Relaxed structures: Fd-3m C(110) on I-43d Sc4C3(110)

4 cells of C(110) on 1 of Sc4C3(110), with [1-11] along [1-1-1]; the film is strained by +1.1% and +1.1% in the plane and +0.0% along its normal. The learned potential PET-MAD placed the film on the substrate, for up to three pairs of terminations. DFT then relaxed up to 6 Å on each side of the interface, with the rest of the substrate held and the rest of the film rigid, and the same atoms of each slab alone.

The interface (C115H8Sc36), relaxed in r2SCAN+rVV10:
159
Lattice="6.2301 0 0 -2.0767 5.8738 0 0 0 51.2" pbc="T T F"
Sc 3.386 3.033 6.729
Sc 0.646 5.035 7.089
C -0.816 3.442 7.211
C 2.42 1.276 7.868
C 2.549 4.554 8.264
Sc 0.203 0.145 8.507
Sc 1.414 2.843 9.096
Sc 4.632 3.063 9.197
Sc 3.335 0.302 9.649
C -0.601 4.885 9.977
C 5.665 1.365 10.293
C 2.592 2.56 11.034
Sc 3.342 4.703 11.201
Sc 1.229 0.863 11.642
Sc 0.237 3.838 11.712
Sc 4.362 1.763 12.184
C 1.557 5.507 12.309
C -1.557 4.405 12.945
C 0.519 1.836 13.581
Sc 2.285 3.232 13.706
Sc 2.49 0 14.216
Sc 5.604 0 14.216
Sc -0.83 3.232 14.727
C 3.634 1.836 14.852
C 1.558 4.405 15.488
C -1.558 5.507 16.124
Sc 1.247 1.763 16.249
Sc 4.362 0.879 16.76
Sc 3.324 3.816 16.76
Sc 0.208 4.7 17.271
C -0.519 2.57 17.396
C 2.596 1.468 18.032
C 2.596 4.772 18.667
Sc 0.209 0.295 18.793
Sc 1.451 2.937 19.303
Sc 4.566 2.937 19.303
Sc 3.324 0.295 19.814
C -0.519 4.772 19.939
C -0.519 1.468 20.575
C 2.596 2.57 21.211
Sc 3.324 4.7 21.336
Sc 1.247 0.879 21.847
Sc 0.209 3.816 21.847
Sc 4.362 1.763 22.358
C 1.557 5.507 22.483
C -1.557 4.405 23.118
C 0.519 1.836 23.754
Sc 2.274 3.23 23.909
Sc 3.486 5.87 24.298
Sc 2.467 0.009 24.423
C 3.67 1.816 24.921
Sc -0.824 3.228 24.893
C 1.5 4.378 25.769
C -1.635 5.47 26.201
Sc 1.119 1.797 26.462
Sc 4.368 0.829 26.876
Sc 3.366 3.631 26.88
C -0.743 2.692 27.472
Sc 0.126 4.651 27.645
C -1.888 5.68 27.562
C 2.65 1.574 27.97
Sc 0.881 1.151 29.345
Sc 3.995 2.551 29.464
C 4.246 1.101 31.081
C 2.721 1.199 31.103
C 2.167 2.575 31.083
C 0.651 2.679 31.07
C -1.41 4.143 31.077
C 4.247 5.53 31.075
C 0.022 3.998 31.18
C 2.819 5.669 31.206
C 2.183 4.801 32.239
C 0.645 4.855 32.243
C 0.644 0.447 32.292
C 2.177 0.411 32.27
C 0.104 1.882 32.291
C 4.799 1.905 32.294
C 4.251 3.342 32.284
C 2.719 3.37 32.27
C 2.713 1.157 33.544
C 4.269 1.159 33.546
C 0.635 2.635 33.546
C 2.19 2.623 33.541
C -1.446 4.1 33.542
C 0.106 4.09 33.544
C -1.967 5.568 33.543
C 2.715 5.574 33.547
C 0.631 0.426 34.8
C 2.189 0.426 34.8
C 0.112 1.895 34.8
C 4.784 1.895 34.8
C 2.708 3.363 34.8
C 4.265 3.363 34.8
C 0.631 4.832 34.8
C 2.189 4.832 34.8
C 2.708 1.161 36.058
C 4.265 1.161 36.058
C 0.631 2.629 36.058
C 2.189 2.629 36.058
C -1.446 4.098 36.058
C 0.112 4.098 36.058
C -1.965 5.566 36.058
C 2.708 5.566 36.058
C 0.631 0.426 37.316
C 2.189 0.426 37.316
C 0.112 1.895 37.316
C 4.784 1.895 37.316
C 2.708 3.363 37.316
C 4.265 3.363 37.316
C 0.631 4.832 37.316
C 2.189 4.832 37.316
C 2.708 1.161 38.574
C 4.265 1.161 38.574
C 0.631 2.629 38.574
C 2.189 2.629 38.574
C -1.446 4.098 38.574
C 0.112 4.098 38.574
C -1.965 5.566 38.574
C 2.708 5.566 38.574
C 0.631 0.426 39.832
C 2.189 0.426 39.832
C 0.112 1.895 39.832
C 4.784 1.895 39.832
C 2.708 3.363 39.832
C 4.265 3.363 39.832
C 0.631 4.832 39.832
C 2.189 4.832 39.832
C 2.707 1.161 41.084
C 4.266 1.161 41.084
C 0.631 2.629 41.084
C 2.189 2.63 41.084
C -1.446 4.098 41.084
C 0.112 4.098 41.084
C -1.964 5.567 41.084
C 2.707 5.566 41.084
C 0.633 0.43 42.339
C 2.187 0.424 42.339
C 0.11 1.893 42.339
C 4.787 1.899 42.339
C 2.71 3.367 42.339
C 4.263 3.361 42.339
C 0.633 4.836 42.339
C 2.187 4.83 42.339
C 4.253 1.144 43.562
C 2.721 1.18 43.562
C 0.644 2.648 43.562
C 2.177 2.613 43.562
C -1.433 4.117 43.562
C 0.1 4.081 43.562
C 4.253 5.549 43.562
C 2.721 5.585 43.562
H 0.446 0.163 44.476
H 2.377 0.693 44.477
H 4.6 1.632 44.476
H 0.3 2.161 44.477
H 2.523 3.1 44.476
H 4.454 3.63 44.477
H 0.447 4.569 44.476
H 2.377 5.098 44.477
